Relaxed surfaces of ScAlGa2 (P-3m1)

Miller indices refer to the conventional cell with roughly a = 5.8 Å, c = 7.0 Å. A slab's termination, or an adsorbate's site, needn't be the most stable one. Unless it was free, the lattice is the bulk crystal's, which may come from another functional.

A (0001) slab with H added as an adsorbate (Al6Ga12HSc6), relaxed in RPBE with the first 16 atoms held:
25
Lattice="5.8726 0 0 -2.9363 5.0858 0 0 0 26.9628" pbc="T T F"
Ga 0 1.725 6.068
Ga -1.443 4.223 6.068
Ga 1.443 4.223 6.068
Sc 2.936 1.695 6.261
Al -1.436 2.562 8.576
Al 1.436 2.562 8.576
Al 0 5.048 8.576
Sc 0 0 8.708
Ga 1.485 0.857 10.997
Ga 4.388 0.857 10.997
Ga 2.936 3.371 10.997
Sc 0 3.391 11.061
Sc 2.936 1.695 13.402
Ga 0 1.715 13.466
Ga -1.451 4.229 13.466
Ga 1.451 4.229 13.466
Al 1.463 2.539 15.846
Al -1.449 2.593 15.799
Sc 2.913 5.079 15.78
Al 2.931 0.099 15.897
Sc 0.061 3.495 18.212
Ga 4.491 0.985 18.315
Ga 3.031 3.281 18.251
Ga 1.39 0.931 18.358
H 0.97 4.936 19.434

A (0001) slab with H added as an adsorbate (Al6Ga12HSc6), relaxed in RPBE with the first 16 atoms held:
25
Lattice="5.8726 0 0 -2.9363 5.0858 0 0 0 26.9628" pbc="T T F"
Ga 0 1.725 6.068
Ga -1.443 4.223 6.068
Ga 1.443 4.223 6.068
Sc 2.936 1.695 6.261
Al -1.436 2.562 8.576
Al 1.436 2.562 8.576
Al 0 5.048 8.576
Sc 0 0 8.708
Ga 1.485 0.857 10.997
Ga 4.388 0.857 10.997
Ga 2.936 3.371 10.997
Sc 0 3.391 11.061
Sc 2.936 1.695 13.402
Ga 0 1.715 13.466
Ga -1.451 4.229 13.466
Ga 1.451 4.229 13.466
Al 1.475 2.548 15.835
Al 4.397 2.548 15.835
Sc 2.936 5.077 15.788
Al 2.936 0.073 15.851
Sc 0 3.481 18.183
Ga 2.936 3.346 18.308
Ga 1.385 0.938 18.369
Ga 4.487 0.938 18.369
H 2.936 0.204 19.206

A (0001) slab with H added as an adsorbate (Al6Ga12HSc6), relaxed in RPBE with the first 16 atoms held:
25
Lattice="5.8726 0 0 -2.9363 5.0858 0 0 0 26.9628" pbc="T T F"
Ga 0 1.725 6.068
Ga -1.443 4.223 6.068
Ga 1.443 4.223 6.068
Sc 2.936 1.695 6.261
Al -1.436 2.562 8.576
Al 1.436 2.562 8.576
Al 0 5.048 8.576
Sc 0 0 8.708
Ga 1.485 0.857 10.997
Ga 4.388 0.857 10.997
Ga 2.936 3.371 10.997
Sc 0 3.391 11.061
Sc 2.936 1.695 13.402
Ga 0 1.715 13.466
Ga -1.451 4.229 13.466
Ga 1.451 4.229 13.466
Al -1.448 2.555 15.793
Sc 2.93 5.082 15.762
Al 2.934 0.041 15.887
Al 1.503 2.52 15.887
Sc -0.004 3.388 18.21
Ga 4.33 0.92 18.335
Ga 2.962 3.29 18.335
Ga 1.422 0.821 18.36
H 1.568 4.296 19.229

A (0001) slab with CO added as an adsorbate (Al6CGa12OSc6), relaxed in RPBE with the first 16 atoms held:
26
Lattice="5.8726 0 0 -2.9363 5.0858 0 0 0 26.9628" pbc="T T F"
Ga 0 1.725 6.068
Ga -1.443 4.223 6.068
Ga 1.443 4.223 6.068
Sc 2.936 1.695 6.261
Al -1.436 2.562 8.576
Al 1.436 2.562 8.576
Al 0 5.048 8.576
Sc 0 0 8.708
Ga 1.485 0.857 10.997
Ga 4.388 0.857 10.997
Ga 2.936 3.371 10.997
Sc 0 3.391 11.061
Sc 2.936 1.695 13.402
Ga 0 1.715 13.466
Ga -1.451 4.229 13.466
Ga 1.451 4.229 13.466
Sc 0.001 0.001 15.771
Al 2.938 0.035 15.86
Al 1.499 2.527 15.86
Al 4.378 2.528 15.86
Sc 0.007 3.394 18.208
Ga 1.5 0.866 18.38
Ga 4.378 0.869 18.381
Ga 2.942 3.358 18.381
C 0.054 3.419 20.492
O 0.083 3.435 21.644
